Relaxed surfaces of Ta3Sc2C5 (C2/m)

Miller indices refer to the conventional cell with roughly a = 10.6 Å, b = 3.2 Å, c = 7.8 Å, beta = 119.5°. A slab's termination, or an adsorbate's site, needn't be the most stable one. Unless it was free, the lattice is the bulk crystal's, which may come from another functional.

A (101) slab (25 C, 10 Sc and 15 Ta atoms), relaxed in r2SCAN:
50
Lattice="3.185 0 0 0 16.0262 0 0 0 24.0298" pbc="T T F"
C 0 0.06 7.44
C 0 3.095 7.531
Sc 1.593 4.769 7.457
C 0 6.476 7.524
C 0 9.559 7.502
C 0 12.659 7.538
Sc 1.593 14.377 7.483
Ta 1.593 1.552 7.67
Ta 1.593 7.991 7.703
Ta 1.593 11.15 7.683
C 1.593 1.596 9.745
C 1.593 4.752 9.724
C 1.593 11.216 9.712
Ta 0 3.205 9.77
Ta 0 6.292 9.775
C 1.593 7.905 9.756
Ta 0 12.816 9.793
C 1.593 14.298 9.788
Sc 0 15.945 9.757
Sc 0 9.558 9.852
C 0 6.401 11.945
Ta 1.593 1.511 11.985
C 0 3.074 12.001
Sc 1.593 4.722 12.026
Ta 1.593 7.942 12.015
Sc 1.593 11.162 12.004
C 0 12.81 12.029
Ta 1.593 14.373 12.045
C 0 15.955 12.015
C 0 9.483 12.085
C 1.593 1.586 14.242
Ta 0 3.068 14.237
Sc 0 6.326 14.177
C 1.593 4.668 14.318
C 1.593 7.979 14.274
Ta 0 9.592 14.255
C 1.593 11.133 14.305
Ta 0 12.679 14.26
C 1.593 14.288 14.285
Sc 0 15.965 14.272
Ta 1.593 4.735 16.346
Ta 1.593 7.893 16.326
Ta 1.593 14.332 16.36
Sc 1.593 1.508 16.547
C 0 3.225 16.492
C 0 6.325 16.528
C 0 9.408 16.506
C 0 12.789 16.499
Sc 1.593 11.115 16.573
C 0 15.825 16.59

A (31-2) slab (25 C, 10 Sc and 15 Ta atoms), relaxed in r2SCAN:
50
Lattice="7.1187 0 0 0.0147 7.1523 0 0 0 24.0359" pbc="T T F"
C 0.787 5.122 7.415
C 2.148 0.676 7.536
C 6.363 2.067 7.517
Sc 1.431 2.859 7.484
C 3.568 3.568 7.541
Sc 5.698 4.307 7.468
C 4.969 6.499 7.456
Ta 0.027 7.149 7.644
Ta 4.275 1.407 7.654
Ta 2.855 5.739 7.68
C 0.038 0.041 9.691
C 4.255 1.455 9.705
C 2.858 5.699 9.745
Ta 2.134 0.715 9.825
Ta 6.427 2.177 9.77
C 1.428 2.813 9.778
Ta 3.547 3.58 9.764
C 5.672 4.215 9.79
Sc 0.688 4.963 9.779
Sc 5.023 6.412 9.809
C 2.127 0.682 12.018
Sc 4.291 1.404 12.017
C 6.437 2.173 11.963
Ta 1.434 2.818 12.027
C 3.547 3.579 11.98
Ta 5.694 4.258 12.018
Ta 2.834 5.698 12.009
Sc 7.096 7.112 12.019
C 0.722 4.937 12.056
C 4.95 6.343 12.073
Ta 2.12 0.649 14.211
Sc 6.365 2.104 14.227
C 5.715 4.301 14.246
C 4.216 1.323 14.345
C 1.411 2.817 14.29
Sc 3.58 3.553 14.257
Ta 0.721 4.936 14.272
C 2.84 5.703 14.258
Ta 4.961 6.339 14.265
C 7.132 7.061 14.331
Ta 4.241 1.367 16.392
Ta 1.413 2.777 16.356
Ta 7.112 7.109 16.382
C 2.106 0.688 16.5
C 0.701 4.948 16.495
C 5.024 6.449 16.519
C 6.418 2.017 16.58
C 3.482 3.394 16.621
Sc 5.689 4.209 16.568
Sc 2.838 5.657 16.552
